Relaxed structures from a DFT study of Re at the coincidence interface of Mo(110) with Ru(0001)

They can include metastable forms and reference structures, such as a clean host or a free molecule. Learned potentials proposed many of the starting structures, and made any amorphous part.

A periodic cell (Mo89ReRu64), relaxed in r2SCAN with the first 31 atoms held:
154
Lattice="-5.4571 -7.7175 0 11.8238 -2.5725 0 -0.0549 -0.0776 21.9907" pbc="T T T"
Ru -0.762 -8.306 18.39
Ru -5.352 -7.652 18.4
Ru 6.519 -7.525 18.443
Ru 1.784 -7.045 18.424
Ru 4.373 -6.079 18.427
Ru -0.421 -5.485 18.424
Ru 6.842 -4.699 18.4
Ru 9.372 -3.754 18.443
Ru 4.514 -3.25 18.439
Ru -0.374 -2.723 18.427
Ru 2.247 -1.646 18.439
Ru 4.053 -8.742 18.524
Ru -2.884 -6.584 18.488
Ru 9.046 -6.485 18.524
Ru 7.026 -2.016 18.488
Ru 2.083 -4.283 18.559
Mo -3.232 -7.916 20.695
Mo 2.267 -7.928 20.73
Mo 4.991 -7.882 20.741
Mo 7.729 -7.918 20.704
Mo -0.415 -7.815 20.73
Mo 1.317 -5.367 20.724
Mo 6.768 -5.431 20.709
Mo -1.415 -5.324 20.73
Mo 4.039 -5.251 20.724
Mo 9.545 -5.314 20.741
Mo 0.518 -2.761 20.724
Mo 5.887 -2.788 20.695
Mo 11.262 -2.821 20.709
Mo 3.181 -2.73 20.727
Mo 8.598 -2.744 20.704
Mo 1.396 -9.118 0.949
Mo -2.247 -6.543 0.948
Mo 4.119 -9.124 0.957
Mo 6.848 -9.127 0.952
Mo 5.94 -6.551 0.964
Mo 0.491 -6.537 0.979
Mo 3.211 -6.537 0.965
Mo 8.665 -6.55 0.957
Mo -0.416 -3.972 0.963
Mo 2.309 -3.965 0.971
Mo 5.037 -3.969 0.951
Mo 7.753 -3.98 0.951
Mo 10.485 -3.976 0.964
Mo 1.397 -1.393 0.952
Mo 4.13 -1.388 0.952
Mo -3.152 -7.832 3.185
Mo -0.424 -7.826 3.183
Mo 2.306 -7.832 3.182
Mo 5.033 -7.834 3.184
Mo 7.76 -7.835 3.182
Mo -1.336 -5.256 3.183
Mo 1.398 -5.256 3.188
Mo 4.13 -5.258 3.187
Mo 6.851 -5.263 3.176
Mo 9.582 -5.26 3.179
Mo 0.489 -2.682 3.183
Mo 3.218 -2.683 3.182
Mo 5.941 -2.685 3.183
Mo 8.669 -2.689 3.179
Mo 11.396 -2.692 3.171
Mo 1.396 -9.118 5.406
Mo 4.126 -9.119 5.404
Mo 6.855 -9.122 5.412
Mo 5.949 -6.553 5.418
Mo -2.248 -6.541 5.414
Mo 0.487 -6.541 5.41
Mo 3.22 -6.543 5.414
Mo 8.671 -6.546 5.407
Mo -0.418 -3.971 5.414
Mo 2.311 -3.969 5.416
Mo 5.039 -3.975 5.41
Mo 7.76 -3.975 5.407
Mo 10.491 -3.977 5.41
Mo 1.396 -1.399 5.409
Mo 4.126 -1.396 5.418
Mo -3.152 -7.832 7.643
Mo -0.418 -7.826 7.613
Mo 2.311 -7.83 7.631
Mo 5.034 -7.837 7.622
Re 7.768 -7.842 7.631
Mo -1.337 -5.253 7.632
Mo 1.409 -5.251 7.632
Mo 4.131 -5.258 7.644
Mo 6.856 -5.275 7.631
Mo 9.579 -5.269 7.617
Mo 0.492 -2.685 7.645
Mo 3.225 -2.681 7.643
Mo 5.943 -2.684 7.641
Mo 8.667 -2.687 7.626
Mo 11.396 -2.691 7.63
Mo 6.85 -9.152 9.836
Mo 5.976 -6.655 9.845
Mo 0.464 -6.577 9.821
Mo 7.743 -3.987 9.838
Mo 1.42 -9.169 9.864
Mo 4.133 -9.08 9.86
Mo -2.296 -6.542 9.856
Mo 3.226 -6.484 9.873
Mo 8.709 -6.526 9.856
Mo -0.366 -3.952 9.867
Mo 2.309 -3.979 9.89
Mo 5.019 -3.992 9.878
Mo 10.391 -3.994 9.853
Mo 1.395 -1.429 9.882
Mo 4.189 -1.305 9.853
Ru 8.079 -7.76 12.024
Ru 1.154 -5.59 12.035
Ru 8.628 -2.362 12.028
Ru 5.664 -8.867 12.149
Ru 0.812 -8.305 12.142
Ru -3.878 -7.832 12.104
Ru -1.291 -6.817 12.139
Ru 3.641 -4.585 12.136
Ru 6.171 -3.363 12.102
Ru 1.27 -2.912 12.133
Ru 3.375 -7.353 12.165
Ru 5.848 -6 12.178
Ru 8.38 -5.007 12.152
Ru -1.248 -4.075 12.157
Ru 3.739 -1.926 12.152
Ru -0.801 -1.291 12.188
Ru -0.738 -8.268 14.227
Ru 6.559 -7.542 14.241
Ru 1.792 -7.068 14.229
Ru -2.938 -6.583 14.24
Ru -0.453 -5.479 14.227
Ru 9.337 -3.719 14.243
Ru 7.042 -2.064 14.241
Ru 6.379 -10.258 14.257
Ru 4.067 -8.743 14.284
Ru 9.037 -6.469 14.281
Ru 4.29 -6.001 14.256
Ru 6.834 -4.796 14.254
Ru 2.046 -4.332 14.267
Ru 4.544 -3.274 14.251
Ru -0.275 -2.77 14.257
Ru 2.207 -1.622 14.251
Ru 5.647 -8.837 16.341
Ru 0.869 -8.36 16.328
Ru -3.83 -7.879 16.302
Ru 8.138 -7.754 16.318
Ru 3.366 -7.287 16.349
Ru -1.359 -6.783 16.328
Ru 5.913 -6.089 16.339
Ru 1.141 -5.61 16.293
Ru 8.421 -5.014 16.341
Ru 3.624 -4.56 16.336
Ru -1.182 -4.072 16.348
Ru 10.923 -3.843 16.34
Ru 6.118 -3.339 16.3
Ru 1.305 -2.921 16.337
Ru 8.612 -2.301 16.32
Ru 3.806 -1.841 16.307

A periodic cell (Mo89ReRu64), relaxed in r2SCAN with the first 31 atoms held:
154
Lattice="-5.4571 -7.7175 0 11.8238 -2.5725 0 -0.0549 -0.0776 21.9907" pbc="T T T"
Ru -0.762 -8.306 18.39
Ru -5.352 -7.652 18.4
Ru 6.519 -7.525 18.443
Ru 1.784 -7.045 18.424
Ru 4.373 -6.079 18.427
Ru -0.421 -5.485 18.424
Ru 6.842 -4.699 18.4
Ru 9.372 -3.754 18.443
Ru 4.514 -3.25 18.439
Ru -0.374 -2.723 18.427
Ru 2.247 -1.646 18.439
Ru 4.053 -8.742 18.524
Ru -2.884 -6.584 18.488
Ru 9.046 -6.485 18.524
Ru 7.026 -2.016 18.488
Ru 2.083 -4.283 18.559
Mo -3.232 -7.916 20.695
Mo 2.267 -7.928 20.73
Mo 4.991 -7.882 20.741
Mo 7.729 -7.918 20.704
Mo -0.415 -7.815 20.73
Mo 1.317 -5.367 20.724
Mo 6.768 -5.431 20.709
Mo -1.415 -5.324 20.73
Mo 4.039 -5.251 20.724
Mo 9.545 -5.314 20.741
Mo 0.518 -2.761 20.724
Mo 5.887 -2.788 20.695
Mo 11.262 -2.821 20.709
Mo 3.181 -2.73 20.727
Mo 8.598 -2.744 20.704
Mo 1.397 -9.118 0.948
Mo -2.247 -6.542 0.948
Mo 4.12 -9.124 0.957
Mo 6.848 -9.126 0.952
Mo 5.94 -6.55 0.963
Mo 0.491 -6.536 0.978
Mo 3.211 -6.536 0.965
Mo 8.664 -6.548 0.957
Mo -0.417 -3.97 0.964
Mo 2.308 -3.963 0.969
Mo 5.038 -3.968 0.951
Mo 7.754 -3.979 0.952
Mo 10.485 -3.975 0.963
Mo 1.396 -1.392 0.952
Mo 4.13 -1.388 0.95
Mo -3.15 -7.831 3.183
Mo -0.421 -7.825 3.178
Mo 2.308 -7.831 3.18
Mo 5.032 -7.831 3.183
Mo 7.76 -7.833 3.18
Mo -1.336 -5.254 3.18
Mo 1.398 -5.253 3.188
Mo 4.128 -5.255 3.182
Mo 6.849 -5.26 3.176
Mo 9.581 -5.259 3.183
Mo 0.487 -2.68 3.183
Mo 3.217 -2.681 3.18
Mo 5.941 -2.684 3.183
Mo 8.669 -2.688 3.18
Mo 11.398 -2.689 3.176
Mo 1.397 -9.115 5.405
Mo 4.126 -9.117 5.405
Mo 6.854 -9.121 5.408
Mo -2.241 -6.543 5.406
Mo 0.489 -6.539 5.403
Mo 3.218 -6.539 5.413
Mo 5.942 -6.546 5.412
Mo 8.671 -6.543 5.405
Mo -0.419 -3.967 5.413
Mo 2.308 -3.968 5.412
Mo 5.033 -3.969 5.412
Mo 7.758 -3.971 5.407
Mo 10.49 -3.975 5.413
Mo 1.398 -1.399 5.412
Mo 4.128 -1.395 5.415
Mo -3.151 -7.83 7.64
Mo -0.414 -7.82 7.602
Mo 2.312 -7.827 7.632
Mo 5.032 -7.833 7.622
Mo 7.769 -7.839 7.628
Mo -1.332 -5.251 7.633
Mo 4.128 -5.252 7.649
Mo 6.85 -5.266 7.633
Mo 9.579 -5.261 7.621
Mo 1.404 -5.248 7.634
Mo 0.493 -2.681 7.65
Mo 5.946 -2.684 7.641
Mo 8.663 -2.683 7.629
Mo 11.396 -2.693 7.635
Mo 3.224 -2.671 7.652
Mo 6.851 -9.142 9.84
Mo 0.454 -6.594 9.825
Mo 7.74 -3.983 9.84
Re 4.186 -1.309 9.787
Mo 1.404 -9.173 9.869
Mo 4.133 -9.076 9.862
Mo -2.294 -6.557 9.868
Mo 5.97 -6.648 9.856
Mo 3.217 -6.482 9.872
Mo 8.706 -6.52 9.862
Mo 2.306 -3.975 9.895
Mo 5.012 -3.975 9.89
Mo 10.389 -3.986 9.857
Mo -0.366 -3.949 9.87
Mo 1.406 -1.422 9.895
Ru 8.078 -7.762 12.025
Ru 1.156 -5.591 12.033
Ru 8.629 -2.362 12.025
Ru 0.812 -8.304 12.146
Ru -3.886 -7.829 12.117
Ru -1.286 -6.818 12.146
Ru 3.642 -4.586 12.137
Ru 6.182 -3.372 12.114
Ru 1.274 -2.914 12.136
Ru 3.748 -1.92 12.112
Ru 5.664 -8.874 12.155
Ru 3.38 -7.35 12.164
Ru 5.854 -6 12.188
Ru 8.38 -5.008 12.156
Ru -1.246 -4.077 12.159
Ru -0.796 -1.295 12.189
Ru -0.74 -8.274 14.224
Ru 6.559 -7.544 14.245
Ru 1.795 -7.07 14.227
Ru -2.938 -6.584 14.245
Ru -0.452 -5.481 14.227
Ru 9.338 -3.721 14.245
Ru 4.54 -3.269 14.244
Ru 7.044 -2.065 14.244
Ru 2.215 -1.626 14.245
Ru 6.379 -10.261 14.261
Ru 4.067 -8.743 14.285
Ru 9.039 -6.47 14.284
Ru 4.291 -6.001 14.258
Ru 6.837 -4.797 14.259
Ru 2.047 -4.333 14.266
Ru -0.273 -2.772 14.258
Ru 5.647 -8.838 16.343
Ru 0.868 -8.359 16.328
Ru -3.828 -7.883 16.302
Ru 8.139 -7.755 16.32
Ru -1.357 -6.785 16.328
Ru 5.913 -6.09 16.34
Ru 1.142 -5.611 16.292
Ru 8.423 -5.014 16.343
Ru 3.624 -4.559 16.335
Ru -1.18 -4.073 16.35
Ru 6.115 -3.338 16.3
Ru 1.307 -2.921 16.335
Ru 8.612 -2.302 16.321
Ru 3.807 -1.842 16.308
Ru -0.901 -1.273 16.34
Ru 3.366 -7.288 16.351

A periodic cell (Mo89ReRu64), relaxed in r2SCAN with the first 31 atoms held:
154
Lattice="-5.4571 -7.7175 0 11.8238 -2.5725 0 -0.0549 -0.0776 21.9907" pbc="T T T"
Ru -0.762 -8.306 18.39
Ru -5.352 -7.652 18.4
Ru 6.519 -7.525 18.443
Ru 1.784 -7.045 18.424
Ru 4.373 -6.079 18.427
Ru -0.421 -5.485 18.424
Ru 6.842 -4.699 18.4
Ru 9.372 -3.754 18.443
Ru 4.514 -3.25 18.439
Ru -0.374 -2.723 18.427
Ru 2.247 -1.646 18.439
Ru 4.053 -8.742 18.524
Ru -2.884 -6.584 18.488
Ru 9.046 -6.485 18.524
Ru 7.026 -2.016 18.488
Ru 2.083 -4.283 18.559
Mo -3.232 -7.916 20.695
Mo 2.267 -7.928 20.73
Mo 4.991 -7.882 20.741
Mo 7.729 -7.918 20.704
Mo -0.415 -7.815 20.73
Mo 1.317 -5.367 20.724
Mo 6.768 -5.431 20.709
Mo -1.415 -5.324 20.73
Mo 4.039 -5.251 20.724
Mo 9.545 -5.314 20.741
Mo 0.518 -2.761 20.724
Mo 5.887 -2.788 20.695
Mo 11.262 -2.821 20.709
Mo 3.181 -2.73 20.727
Mo 8.598 -2.744 20.704
Mo 1.397 -9.119 0.948
Mo -2.248 -6.542 0.947
Mo 4.119 -9.124 0.958
Mo 6.847 -9.126 0.953
Mo 5.94 -6.55 0.964
Mo 0.491 -6.537 0.979
Mo 3.211 -6.537 0.965
Mo 8.665 -6.549 0.958
Mo -0.417 -3.971 0.964
Mo 2.308 -3.964 0.97
Mo 5.038 -3.969 0.951
Mo 7.754 -3.98 0.953
Mo 10.485 -3.976 0.964
Mo 1.395 -1.392 0.952
Mo 4.13 -1.388 0.952
Mo -3.151 -7.832 3.183
Mo -0.423 -7.828 3.176
Mo 2.305 -7.831 3.183
Mo 5.028 -7.83 3.186
Mo 7.76 -7.834 3.18
Mo -1.334 -5.257 3.183
Mo 1.397 -5.255 3.188
Mo 4.125 -5.254 3.185
Mo 6.849 -5.262 3.175
Mo 9.584 -5.263 3.186
Mo 0.489 -2.682 3.185
Mo 3.218 -2.68 3.178
Mo 5.941 -2.685 3.182
Mo 8.669 -2.689 3.18
Mo 11.397 -2.69 3.175
Mo 1.395 -9.117 5.407
Mo 4.122 -9.116 5.405
Mo 6.852 -9.121 5.407
Mo -2.241 -6.544 5.407
Mo 0.488 -6.542 5.412
Mo 3.21 -6.535 5.42
Mo 5.939 -6.545 5.412
Mo 8.673 -6.547 5.405
Mo -0.411 -3.974 5.421
Mo 2.309 -3.967 5.418
Mo 5.035 -3.972 5.409
Mo 7.76 -3.974 5.406
Mo 10.492 -3.978 5.412
Mo 1.396 -1.398 5.409
Mo 4.127 -1.396 5.417
Mo -3.151 -7.833 7.641
Mo -0.416 -7.822 7.612
Mo 2.31 -7.825 7.632
Mo 5.029 -7.834 7.62
Mo 7.763 -7.838 7.625
Mo -1.329 -5.253 7.632
Mo 4.123 -5.255 7.645
Mo 6.855 -5.27 7.63
Mo 9.581 -5.265 7.618
Re 1.406 -5.246 7.639
Mo 0.493 -2.687 7.647
Mo 3.219 -2.68 7.643
Mo 5.944 -2.686 7.641
Mo 8.668 -2.69 7.626
Mo 11.39 -2.69 7.632
Mo 6.848 -9.142 9.84
Mo 0.466 -6.579 9.817
Mo 7.743 -3.987 9.839
Mo 1.42 -9.17 9.862
Mo 4.128 -9.077 9.86
Mo 5.961 -6.649 9.853
Mo -2.295 -6.543 9.862
Mo 3.213 -6.48 9.867
Mo 8.708 -6.525 9.86
Mo -0.363 -3.955 9.863
Mo 2.309 -3.972 9.885
Mo 5.015 -3.989 9.877
Mo 10.392 -3.994 9.855
Mo 1.394 -1.424 9.882
Mo 4.191 -1.304 9.852
Ru 8.077 -7.762 12.026
Ru 1.153 -5.594 12.031
Ru 8.627 -2.362 12.027
Ru 0.814 -8.306 12.141
Ru -3.878 -7.836 12.108
Ru -1.288 -6.817 12.142
Ru 3.642 -4.587 12.129
Ru 6.171 -3.365 12.104
Ru 1.272 -2.914 12.128
Ru 5.664 -8.872 12.153
Ru 3.381 -7.351 12.16
Ru 5.855 -5.999 12.187
Ru 8.381 -5.007 12.155
Ru -1.247 -4.075 12.154
Ru 3.74 -1.927 12.152
Ru -0.799 -1.291 12.189
Ru -0.737 -8.269 14.228
Ru 6.559 -7.543 14.243
Ru 1.795 -7.069 14.227
Ru -2.937 -6.584 14.242
Ru -0.452 -5.479 14.226
Ru 9.337 -3.721 14.244
Ru 7.043 -2.065 14.241
Ru 6.38 -10.26 14.258
Ru 4.067 -8.743 14.284
Ru 9.039 -6.47 14.283
Ru 4.291 -6.001 14.256
Ru 6.836 -4.796 14.256
Ru 2.047 -4.333 14.265
Ru 4.544 -3.274 14.25
Ru -0.274 -2.772 14.256
Ru 2.207 -1.624 14.251
Ru 5.647 -8.838 16.342
Ru 0.87 -8.36 16.328
Ru -3.829 -7.88 16.303
Ru 8.139 -7.755 16.319
Ru 3.366 -7.287 16.349
Ru -1.359 -6.784 16.328
Ru 5.913 -6.089 16.34
Ru 1.142 -5.611 16.292
Ru 8.423 -5.014 16.342
Ru 3.624 -4.56 16.336
Ru -1.181 -4.072 16.349
Ru 6.118 -3.339 16.301
Ru 1.306 -2.922 16.336
Ru 8.612 -2.302 16.32
Ru 3.807 -1.842 16.308
Ru -0.901 -1.272 16.339

A periodic cell (Mo89ReRu64), relaxed in r2SCAN with the first 31 atoms held:
154
Lattice="-5.4571 -7.7175 0 11.8238 -2.5725 0 -0.0549 -0.0776 21.9907" pbc="T T T"
Ru -0.762 -8.306 18.39
Ru -5.352 -7.652 18.4
Ru 6.519 -7.525 18.443
Ru 1.784 -7.045 18.424
Ru 4.373 -6.079 18.427
Ru -0.421 -5.485 18.424
Ru 6.842 -4.699 18.4
Ru 9.372 -3.754 18.443
Ru 4.514 -3.25 18.439
Ru -0.374 -2.723 18.427
Ru 2.247 -1.646 18.439
Ru 4.053 -8.742 18.524
Ru -2.884 -6.584 18.488
Ru 9.046 -6.485 18.524
Ru 7.026 -2.016 18.488
Ru 2.083 -4.283 18.559
Mo -3.232 -7.916 20.695
Mo 2.267 -7.928 20.73
Mo 4.991 -7.882 20.741
Mo 7.729 -7.918 20.704
Mo -0.415 -7.815 20.73
Mo 1.317 -5.367 20.724
Mo 6.768 -5.431 20.709
Mo -1.415 -5.324 20.73
Mo 4.039 -5.251 20.724
Mo 9.545 -5.314 20.741
Mo 0.518 -2.761 20.724
Mo 5.887 -2.788 20.695
Mo 11.262 -2.821 20.709
Mo 3.181 -2.73 20.727
Mo 8.598 -2.744 20.704
Mo 1.396 -9.118 0.948
Mo -2.247 -6.542 0.948
Mo 4.118 -9.123 0.958
Mo 6.847 -9.126 0.952
Mo 5.94 -6.55 0.964
Mo 0.491 -6.537 0.979
Mo 3.211 -6.536 0.965
Mo 8.665 -6.549 0.958
Mo -0.417 -3.97 0.963
Mo 2.309 -3.964 0.969
Mo 5.038 -3.968 0.952
Mo 7.754 -3.979 0.952
Mo 10.484 -3.975 0.963
Mo 1.396 -1.392 0.952
Mo 4.131 -1.388 0.951
Mo -3.151 -7.833 3.18
Mo -0.423 -7.825 3.181
Mo 2.303 -7.829 3.185
Mo 5.031 -7.831 3.183
Mo 7.761 -7.835 3.181
Mo -1.335 -5.256 3.182
Mo 1.396 -5.253 3.188
Mo 4.127 -5.255 3.184
Mo 6.852 -5.263 3.178
Mo 9.583 -5.26 3.184
Mo 0.489 -2.679 3.181
Mo 3.218 -2.681 3.18
Mo 5.941 -2.684 3.184
Mo 8.668 -2.687 3.18
Mo 11.397 -2.689 3.173
Mo 1.394 -9.114 5.407
Mo 4.124 -9.116 5.403
Mo 6.854 -9.12 5.407
Mo -2.241 -6.543 5.41
Mo 0.481 -6.536 5.416
Mo 3.215 -6.537 5.414
Mo 5.944 -6.548 5.412
Mo 8.679 -6.549 5.41
Mo -0.418 -3.968 5.416
Mo 2.309 -3.965 5.416
Mo 5.037 -3.971 5.409
Mo 7.761 -3.973 5.407
Mo 10.49 -3.976 5.411
Mo 1.396 -1.396 5.408
Mo 4.127 -1.394 5.418
Mo -3.148 -7.829 7.64
Mo -0.421 -7.821 7.614
Mo 2.312 -7.826 7.63
Mo 5.027 -7.832 7.621
Mo 7.772 -7.838 7.626
Re -1.333 -5.251 7.638
Mo 4.131 -5.254 7.645
Mo 6.854 -5.268 7.63
Mo 9.582 -5.266 7.619
Mo 1.401 -5.246 7.632
Mo 0.488 -2.685 7.644
Mo 3.222 -2.675 7.643
Mo 5.945 -2.687 7.641
Mo 8.665 -2.681 7.625
Mo 11.393 -2.69 7.63
Mo 6.849 -9.142 9.838
Mo 0.456 -6.57 9.816
Mo 7.745 -3.985 9.837
Mo 1.418 -9.165 9.862
Mo 4.129 -9.075 9.861
Mo 5.97 -6.648 9.852
Mo -2.294 -6.538 9.86
Mo 3.217 -6.48 9.872
Mo 8.713 -6.525 9.854
Mo 2.307 -3.973 9.89
Mo 5.017 -3.988 9.88
Mo 10.391 -3.987 9.852
Mo -0.368 -3.948 9.865
Mo 1.393 -1.423 9.882
Mo 4.189 -1.304 9.852
Ru 8.078 -7.764 12.021
Ru 1.156 -5.593 12.032
Ru 8.628 -2.364 12.027
Ru 0.815 -8.306 12.14
Ru -3.878 -7.838 12.11
Ru -1.289 -6.82 12.138
Ru 3.642 -4.588 12.135
Ru 6.173 -3.366 12.104
Ru 1.273 -2.913 12.136
Ru 5.664 -8.873 12.152
Ru 3.379 -7.352 12.165
Ru 5.852 -6.001 12.187
Ru 8.379 -5.01 12.151
Ru -1.246 -4.08 12.153
Ru 3.741 -1.929 12.151
Ru -0.797 -1.295 12.188
Ru -0.736 -8.269 14.227
Ru 6.56 -7.544 14.242
Ru 1.794 -7.07 14.228
Ru -2.937 -6.583 14.241
Ru -0.452 -5.481 14.226
Ru 9.337 -3.722 14.242
Ru 7.043 -2.065 14.24
Ru 6.379 -10.261 14.258
Ru 4.068 -8.745 14.284
Ru 9.038 -6.47 14.282
Ru 4.291 -6.002 14.258
Ru 6.837 -4.797 14.255
Ru 2.047 -4.333 14.267
Ru 4.545 -3.275 14.251
Ru -0.275 -2.773 14.257
Ru 2.208 -1.624 14.252
Ru 5.647 -8.838 16.341
Ru 0.869 -8.36 16.329
Ru -3.83 -7.88 16.303
Ru 8.139 -7.755 16.319
Ru 3.366 -7.288 16.35
Ru -1.359 -6.784 16.328
Ru 5.913 -6.09 16.34
Ru 1.141 -5.612 16.292
Ru 8.423 -5.014 16.342
Ru 3.624 -4.561 16.337
Ru -1.181 -4.073 16.349
Ru 10.923 -3.844 16.34
Ru 6.118 -3.339 16.3
Ru 1.306 -2.922 16.336
Ru 8.612 -2.302 16.32
Ru 3.807 -1.842 16.308

A periodic cell (Mo89ReRu64), relaxed in r2SCAN with the first 31 atoms held:
154
Lattice="-5.4571 -7.7175 0 11.8238 -2.5725 0 -0.0549 -0.0776 21.9907" pbc="T T T"
Ru -0.762 -8.306 18.39
Ru -5.352 -7.652 18.4
Ru 6.519 -7.525 18.443
Ru 1.784 -7.045 18.424
Ru 4.373 -6.079 18.427
Ru -0.421 -5.485 18.424
Ru 6.842 -4.699 18.4
Ru 9.372 -3.754 18.443
Ru 4.514 -3.25 18.439
Ru -0.374 -2.723 18.427
Ru 2.247 -1.646 18.439
Ru 4.053 -8.742 18.524
Ru -2.884 -6.584 18.488
Ru 9.046 -6.485 18.524
Ru 7.026 -2.016 18.488
Ru 2.083 -4.283 18.559
Mo -3.232 -7.916 20.695
Mo 2.267 -7.928 20.73
Mo 4.991 -7.882 20.741
Mo 7.729 -7.918 20.704
Mo -0.415 -7.815 20.73
Mo 1.317 -5.367 20.724
Mo 6.768 -5.431 20.709
Mo -1.415 -5.324 20.73
Mo 4.039 -5.251 20.724
Mo 9.545 -5.314 20.741
Mo 0.518 -2.761 20.724
Mo 5.887 -2.788 20.695
Mo 11.262 -2.821 20.709
Mo 3.181 -2.73 20.727
Mo 8.598 -2.744 20.704
Mo 1.397 -9.118 0.948
Mo -2.247 -6.542 0.948
Mo 4.12 -9.124 0.958
Mo 6.848 -9.126 0.952
Mo 0.492 -6.536 0.979
Mo 3.212 -6.536 0.964
Mo 5.94 -6.549 0.964
Mo 8.664 -6.548 0.958
Mo -0.417 -3.969 0.963
Mo 2.309 -3.963 0.97
Mo 5.037 -3.967 0.952
Mo 7.753 -3.978 0.952
Mo 10.485 -3.975 0.964
Mo 1.397 -1.391 0.952
Mo 4.131 -1.387 0.951
Mo -3.148 -7.831 3.185
Mo -0.42 -7.824 3.177
Mo 2.307 -7.83 3.181
Mo 5.032 -7.83 3.183
Mo 7.76 -7.832 3.18
Mo -1.334 -5.255 3.18
Mo 1.397 -5.255 3.184
Mo 4.126 -5.252 3.184
Mo 6.847 -5.258 3.178
Mo 9.582 -5.259 3.183
Mo 0.49 -2.681 3.186
Mo 3.218 -2.68 3.183
Mo 5.94 -2.682 3.184
Mo 8.669 -2.687 3.18
Mo 11.401 -2.69 3.178
Mo 1.396 -9.114 5.407
Mo 4.127 -9.116 5.403
Mo 6.856 -9.12 5.408
Mo -2.24 -6.543 5.407
Mo 0.489 -6.539 5.408
Mo 3.217 -6.537 5.413
Mo 5.94 -6.543 5.411
Mo 8.672 -6.542 5.402
Mo -0.416 -3.967 5.414
Mo 2.312 -3.964 5.42
Mo 5.03 -3.964 5.417
Mo 7.758 -3.969 5.407
Mo 10.493 -3.975 5.412
Mo 1.404 -1.4 5.416
Mo 4.128 -1.393 5.42
Mo -3.146 -7.834 7.642
Mo -0.418 -7.825 7.613
Mo 2.315 -7.826 7.63
Mo 5.034 -7.834 7.62
Mo 7.767 -7.833 7.624
Mo 6.852 -5.265 7.629
Mo 9.578 -5.26 7.618
Mo -1.331 -5.248 7.63
Mo 1.409 -5.241 7.632
Mo 4.127 -5.248 7.646
Mo 0.497 -2.681 7.647
Mo 5.941 -2.681 7.642
Mo 8.671 -2.683 7.625
Mo 11.396 -2.69 7.631
Re 3.222 -2.674 7.652
Mo 6.854 -9.141 9.837
Mo 0.467 -6.574 9.822
Mo 7.741 -3.98 9.837
Mo 4.192 -1.301 9.848
Mo 1.423 -9.163 9.863
Mo 4.133 -9.076 9.861
Mo 5.967 -6.645 9.85
Mo -2.291 -6.536 9.862
Mo 3.223 -6.479 9.871
Mo 8.705 -6.519 9.86
Mo 2.311 -3.969 9.889
Mo 5.011 -3.977 9.873
Mo 10.393 -3.988 9.852
Mo -0.365 -3.943 9.868
Mo 1.404 -1.424 9.877
Ru 8.077 -7.765 12.026
Ru 1.152 -5.596 12.041
Ru 8.627 -2.364 12.027
Ru 0.813 -8.309 12.144
Ru -3.88 -7.837 12.104
Ru -1.292 -6.82 12.145
Ru 3.641 -4.588 12.13
Ru 6.172 -3.368 12.101
Ru 1.273 -2.916 12.129
Ru 3.74 -1.928 12.145
Ru 5.664 -8.874 12.151
Ru 3.375 -7.355 12.162
Ru 5.852 -6.002 12.185
Ru 8.38 -5.009 12.153
Ru -1.249 -4.083 12.156
Ru -0.799 -1.296 12.186
Ru -0.738 -8.271 14.229
Ru 6.558 -7.544 14.242
Ru 1.794 -7.071 14.228
Ru -2.938 -6.586 14.241
Ru -0.452 -5.482 14.228
Ru 9.337 -3.722 14.242
Ru 4.543 -3.275 14.249
Ru 7.042 -2.066 14.241
Ru 2.207 -1.625 14.25
Ru 6.379 -10.262 14.257
Ru 4.067 -8.744 14.284
Ru 9.038 -6.47 14.283
Ru 4.29 -6.002 14.256
Ru 6.835 -4.798 14.255
Ru 2.047 -4.333 14.265
Ru -0.275 -2.773 14.256
Ru 5.647 -8.839 16.341
Ru 0.869 -8.361 16.329
Ru -3.83 -7.881 16.303
Ru 8.138 -7.755 16.319
Ru 3.366 -7.288 16.349
Ru -1.359 -6.785 16.328
Ru 5.912 -6.09 16.339
Ru 1.141 -5.611 16.293
Ru 8.422 -5.014 16.342
Ru 3.624 -4.561 16.336
Ru -1.181 -4.073 16.349
Ru 6.117 -3.34 16.3
Ru 1.305 -2.922 16.336
Ru 8.612 -2.303 16.32
Ru 3.806 -1.843 16.307
Ru -0.901 -1.272 16.339
